Relaxed structures from a DFT study of the gas-phase protolysis NiCp2 + CH3OH → Ni(CH3O)Cp + CpH

They can include metastable forms and fragments. Learned potentials proposed many of the starting structures.

A free molecule (6 C, 8 H, 1 Ni and 1 O atoms, triplet), relaxed in ωB97X-D3(BJ):
16
pbc="F F F"
Ni 0.116 -0.09 0.591
C -1.507 -2.538 0.675
H -1.011 -3.524 0.758
H -2.449 -2.589 1.253
H -1.772 -2.384 -0.389
O -0.682 -1.527 1.165
C 1.312 1.699 0.566
H 1.831 2.08 1.445
C 1.84 0.777 -0.384
H 2.832 0.327 -0.357
C 0.838 0.538 -1.369
H 0.926 -0.135 -2.221
C -0.309 1.31 -1.027
H -1.253 1.331 -1.571
C -0.017 2.027 0.17
H -0.694 2.699 0.695

The products' complex (11 C, 14 H, 1 Ni and 1 O atoms, triplet), relaxed in ωB97X-D3(BJ):
27
pbc="F F F"
Ni 0.368 -0.34 -0.476
C -2.006 1.403 1.974
H -2.143 2.319 2.552
C -2.453 1.17 0.722
H -3.024 1.862 0.1
C -2.044 -0.185 0.307
H -2.318 -0.676 -0.628
C -1.333 -0.762 1.316
H -0.971 -1.792 1.326
C -1.265 0.194 2.478
H -0.23 0.424 2.784
C 2.491 0.187 -0.787
H 3.257 -0.567 -0.965
C 2.061 0.661 0.489
H 2.467 0.356 1.454
C 1.027 1.614 0.277
H 0.481 2.157 1.047
C 0.792 1.706 -1.122
H 0.051 2.343 -1.606
C 1.709 0.832 -1.78
H 1.772 0.662 -2.855
C 0.636 -2.678 -2.017
H 0.13 -3.625 -2.286
H 1.643 -2.941 -1.633
H 0.786 -2.108 -2.957
O -0.122 -1.971 -1.079
H -1.761 -0.242 3.365
